Relaxed structures: Im-3m Li(100) on Pm-3n Nb3Au(100)

9 cells of Li(100) on 4 of Nb3Au(100), with [010] along [010]; the film is strained by −0.1% and −0.1% in the plane and +0.4% along its normal. The learned potential PET-MAD placed the film on the substrate, for up to three pairs of terminations. DFT then relaxed up to 6 Å on each side of the interface, with the rest of the substrate held and the rest of the film rigid, and the same atoms of each slab alone.

The interface (Au20Li63Nb60), relaxed in r2SCAN+rVV10:
143
Lattice="10.4067 0 0 0 10.4067 0 0 0 38.4" pbc="T T F"
Nb 5.193 2.581 7.469
Nb 10.397 2.581 7.469
Nb 5.193 7.784 7.469
Nb 10.397 7.784 7.469
Au 0.007 5.185 8.505
Au 5.21 5.185 8.505
Au 0.007 10.388 8.505
Au 5.21 10.388 8.505
Nb 2.603 1.326 8.689
Nb 7.806 1.326 8.689
Nb 2.607 3.86 8.684
Nb 7.81 3.86 8.684
Nb 2.603 6.529 8.689
Nb 7.806 6.529 8.689
Nb 2.607 9.064 8.684
Nb 7.81 9.064 8.684
Nb 0.004 2.588 9.893
Nb 5.207 2.588 9.893
Nb 0.004 7.791 9.893
Nb 5.207 7.791 9.893
Au 2.605 2.594 11.237
Au 7.808 2.594 11.237
Nb 1.302 5.195 11.174
Nb 3.904 5.197 11.172
Nb 6.505 5.195 11.174
Nb 9.108 5.197 11.172
Au 2.605 7.797 11.237
Au 7.808 7.797 11.237
Nb 1.302 10.398 11.174
Nb 3.904 10.4 11.172
Nb 6.505 10.398 11.174
Nb 9.108 10.4 11.172
Nb 0 2.602 12.507
Nb 5.203 2.602 12.507
Nb 0 7.805 12.507
Nb 5.203 7.805 12.507
Au 0 0 13.808
Au 5.203 0 13.808
Nb 2.602 1.301 13.808
Nb 7.805 1.301 13.808
Nb 2.602 3.902 13.808
Nb 7.805 3.902 13.808
Au 0 5.203 13.808
Au 5.203 5.203 13.808
Nb 2.602 6.504 13.808
Nb 7.805 6.504 13.808
Nb 2.602 9.106 13.808
Nb 7.805 9.106 13.808
Nb 5.199 2.598 15.093
Nb 10.402 2.596 15.093
Nb 0.005 7.811 15.093
Nb 5.21 7.807 15.093
Au 2.594 2.614 16.342
Au 7.796 2.606 16.349
Au 7.817 7.793 16.345
Nb 3.891 0.009 16.413
Nb 9.083 0.006 16.371
Nb 1.321 5.212 16.418
Nb 3.895 5.199 16.438
Nb 6.514 5.208 16.441
Nb 9.087 5.194 16.416
Au 2.614 7.8 16.35
Nb 1.326 10.401 16.373
Nb 6.517 10.398 16.415
Nb -0.001 2.633 17.696
Nb 5.199 2.627 17.721
Nb 0.007 7.775 17.696
Nb 5.212 7.782 17.723
Nb 2.597 1.303 18.844
Nb 7.791 9.102 18.848
Nb 7.798 1.304 18.863
Nb 2.594 3.909 18.896
Nb 7.801 3.896 18.899
Nb 2.594 6.514 18.905
Nb 7.817 6.502 18.902
Nb 2.621 9.101 18.866
Au 10.404 10.402 18.949
Au 5.201 0.006 19.042
Au 5.201 5.207 19.118
Au 10.404 5.202 19.084
Li 5.193 2.617 20.431
Li 10.394 2.653 20.414
Li 0.008 7.75 20.414
Li 5.219 7.795 20.438
Li 1.266 0.004 21.177
Li 9.14 10.382 21.179
Li 3.935 0.082 21.325
Li 6.47 10.352 21.322
Li 9.153 5.149 21.449
Li 3.897 5.209 21.462
Li 6.505 5.183 21.461
Li 1.247 5.254 21.454
Li 7.641 2.42 21.832
Li 2.687 2.506 21.799
Li 7.702 7.905 21.83
Li 2.795 7.985 21.85
Li 10.384 1.755 23.112
Li 0.046 8.611 23.115
Li 5.181 3.265 23.832
Li 5.241 7.024 23.861
Li 2.107 0.013 24.012
Li 8.327 10.354 24.016
Li 5.217 10.337 24.056
Li 1.78 3.663 24.183
Li 8.607 3.668 24.175
Li 1.826 6.676 24.171
Li 8.659 6.681 24.177
Li 0.013 1.696 25.911
Li 3.482 1.696 25.911
Li 6.951 1.696 25.911
Li 0.013 5.165 25.911
Li 3.482 5.165 25.911
Li 6.951 5.165 25.911
Li 0.013 8.634 25.911
Li 3.482 8.634 25.911
Li 6.951 8.634 25.911
Li 1.748 3.435 27.601
Li 5.217 3.435 27.601
Li 8.685 3.435 27.601
Li 1.748 6.904 27.601
Li 5.217 6.904 27.601
Li 8.685 6.904 27.601
Li 1.748 10.373 27.601
Li 5.217 10.373 27.601
Li 8.685 10.373 27.601
Li 0.015 1.708 29.284
Li 3.484 1.708 29.284
Li 6.952 1.708 29.284
Li 0.015 5.176 29.284
Li 3.484 5.176 29.284
Li 6.952 5.176 29.284
Li 0.015 8.645 29.284
Li 3.484 8.645 29.284
Li 6.952 8.645 29.284
Li 1.749 3.445 31.139
Li 5.218 3.445 31.139
Li 8.687 3.445 31.139
Li 1.749 6.913 31.139
Li 5.218 6.913 31.139
Li 8.687 6.913 31.139
Li 1.749 10.382 31.139
Li 5.218 10.382 31.139
Li 8.687 10.382 31.139

The strained slab of Im-3m Li(100) alone (Li63), relaxed in r2SCAN+rVV10:
63
Lattice="10.4067 0 0 0 10.4067 0 0 0 24" pbc="T T F"
Li 1.756 3.425 6.708
Li 5.225 3.425 6.708
Li 8.694 3.425 6.708
Li 1.756 6.894 6.708
Li 5.225 6.894 6.708
Li 8.694 6.894 6.708
Li 1.756 10.363 6.708
Li 5.225 10.363 6.708
Li 8.694 10.363 6.708
Li 0.021 1.688 8.583
Li 3.49 1.688 8.583
Li 6.959 1.688 8.583
Li 0.021 5.157 8.583
Li 3.49 5.157 8.583
Li 6.959 5.157 8.583
Li 0.021 8.626 8.583
Li 3.49 8.626 8.583
Li 6.959 8.626 8.583
Li 1.756 3.419 10.342
Li 5.224 3.419 10.342
Li 8.693 3.419 10.342
Li 1.756 6.888 10.342
Li 5.224 6.888 10.342
Li 8.693 6.888 10.342
Li 1.756 10.357 10.342
Li 5.224 10.357 10.342
Li 8.693 10.357 10.342
Li 0.021 1.681 12.001
Li 3.49 1.681 12.001
Li 6.959 1.681 12.001
Li 0.021 5.149 12.001
Li 3.49 5.149 12.001
Li 6.959 5.149 12.001
Li 0.021 8.618 12.001
Li 3.49 8.618 12.001
Li 6.959 8.618 12.001
Li 1.755 3.419 13.691
Li 5.224 3.419 13.691
Li 8.693 3.419 13.691
Li 1.755 6.888 13.691
Li 5.224 6.888 13.691
Li 8.693 6.888 13.691
Li 1.755 10.357 13.691
Li 5.224 10.357 13.691
Li 8.693 10.357 13.691
Li 0.022 1.692 15.374
Li 3.491 1.692 15.374
Li 6.96 1.692 15.374
Li 0.022 5.161 15.374
Li 3.491 5.161 15.374
Li 6.96 5.161 15.374
Li 0.022 8.63 15.374
Li 3.491 8.63 15.374
Li 6.96 8.63 15.374
Li 1.756 3.429 17.229
Li 5.225 3.429 17.229
Li 8.694 3.429 17.229
Li 1.756 6.898 17.229
Li 5.225 6.898 17.229
Li 8.694 6.898 17.229
Li 1.756 10.367 17.229
Li 5.225 10.367 17.229
Li 8.694 10.367 17.229

The interface (Au20Li63Nb60), relaxed in r2SCAN+rVV10:
143
Lattice="10.4067 0 0 0 10.4067 0 0 0 36" pbc="T T F"
Au 2.603 2.583 6.549
Au 7.806 2.583 6.549
Au 2.603 7.787 6.549
Au 7.806 7.787 6.549
Nb 1.238 5.186 6.666
Nb 3.96 5.188 6.672
Nb 6.442 5.186 6.666
Nb 9.163 5.188 6.672
Nb 1.238 10.39 6.666
Nb 3.96 10.392 6.672
Nb 6.442 10.39 6.666
Nb 9.163 10.392 6.672
Nb 0.001 2.594 7.688
Nb 5.205 2.594 7.688
Nb 0.001 7.797 7.688
Nb 5.205 7.797 7.688
Nb 2.601 1.298 9.102
Nb 7.805 1.298 9.102
Nb 2.598 3.907 9.095
Nb 7.801 3.907 9.095
Nb 2.601 6.502 9.102
Nb 7.805 6.502 9.102
Nb 2.598 9.11 9.095
Nb 7.801 9.11 9.095
Au 0.001 5.194 9.171
Au 5.205 5.194 9.171
Au 0.001 10.397 9.171
Au 5.205 10.397 9.171
Nb 5.201 2.594 10.351
Nb 10.404 2.594 10.351
Nb 5.201 7.797 10.351
Nb 10.404 7.797 10.351
Nb 1.301 0 11.703
Nb 3.902 0 11.703
Nb 6.504 0 11.703
Nb 9.106 0 11.703
Au 2.602 2.602 11.703
Au 7.805 2.602 11.703
Nb 1.301 5.203 11.703
Nb 3.902 5.203 11.703
Nb 6.504 5.203 11.703
Nb 9.106 5.203 11.703
Au 2.602 7.805 11.703
Au 7.805 7.805 11.703
Nb 5.205 2.59 12.96
Nb 10.405 2.605 12.967
Nb 0.002 7.81 12.956
Nb 5.202 7.803 12.973
Au 0 0 14.263
Nb 2.604 1.282 14.315
Nb 7.804 1.281 14.314
Nb 7.811 3.909 14.348
Au 0 5.203 14.257
Au 5.204 5.192 14.25
Nb 2.605 6.491 14.319
Nb 7.8 6.492 14.319
Au 5.204 10.391 14.267
Nb 2.597 3.908 14.352
Nb 2.598 9.11 14.351
Nb 7.808 9.109 14.353
Nb 5.212 2.595 15.566
Nb 10.402 2.602 15.578
Nb 0.002 7.8 15.57
Nb 5.197 7.796 15.592
Nb 3.93 5.212 16.833
Nb 6.476 5.212 16.833
Nb 1.258 0.019 16.862
Nb 9.149 0.017 16.862
Au 2.609 2.572 16.947
Au 7.804 2.575 16.941
Nb 1.246 5.198 16.859
Nb 9.159 5.2 16.86
Au 2.594 7.793 16.948
Au 7.807 7.793 16.949
Nb 3.944 10.4 16.867
Nb 6.463 10.402 16.868
Nb 5.202 2.653 18.046
Nb 0.009 2.623 18.078
Nb 5.205 7.795 18.098
Nb 10.402 7.824 18.053
Li 2.594 3.832 19.209
Li 7.81 3.833 19.212
Li 2.487 9.098 19.247
Li 2.476 6.472 19.302
Li 7.927 6.472 19.309
Li 7.916 9.095 19.256
Li 7.737 1.304 19.435
Li 2.695 1.306 19.469
Li 5.201 5.284 19.526
Li 5.205 10.202 19.642
Li 0.002 0.199 19.751
Li 10.406 5.069 19.947
Li 5.258 2.224 20.871
Li 10.399 8.013 20.995
Li 3.785 7.861 21.289
Li 6.544 7.856 21.27
Li 3.594 4.665 21.576
Li 6.788 4.682 21.591
Li 1.504 2.748 22.097
Li 8.839 2.738 22.105
Li 1.843 10.01 22.383
Li 8.493 10.006 22.365
Li 1.631 6.387 22.688
Li 8.722 6.415 22.686
Li 5.165 10.092 22.703
Li 5.17 6.383 23.169
Li 5.156 2.984 23.282
Li 3.432 1.249 24.485
Li 6.901 1.249 24.485
Li 10.37 1.249 24.485
Li 3.432 4.718 24.485
Li 6.901 4.718 24.485
Li 10.37 4.718 24.485
Li 3.432 8.187 24.485
Li 6.901 8.187 24.485
Li 10.37 8.187 24.485
Li 1.698 2.987 26.175
Li 5.167 2.987 26.175
Li 8.635 2.987 26.175
Li 1.698 6.456 26.175
Li 5.167 6.456 26.175
Li 8.635 6.456 26.175
Li 1.698 9.925 26.175
Li 5.167 9.925 26.175
Li 8.635 9.925 26.175
Li 3.434 1.26 27.858
Li 6.903 1.26 27.858
Li 10.371 1.26 27.858
Li 3.434 4.729 27.858
Li 6.903 4.729 27.858
Li 10.371 4.729 27.858
Li 3.434 8.198 27.858
Li 6.903 8.198 27.858
Li 10.371 8.198 27.858
Li 1.699 2.997 29.713
Li 5.168 2.997 29.713
Li 8.637 2.997 29.713
Li 1.699 6.466 29.713
Li 5.168 6.466 29.713
Li 8.637 6.466 29.713
Li 1.699 9.935 29.713
Li 5.168 9.935 29.713
Li 8.637 9.935 29.713
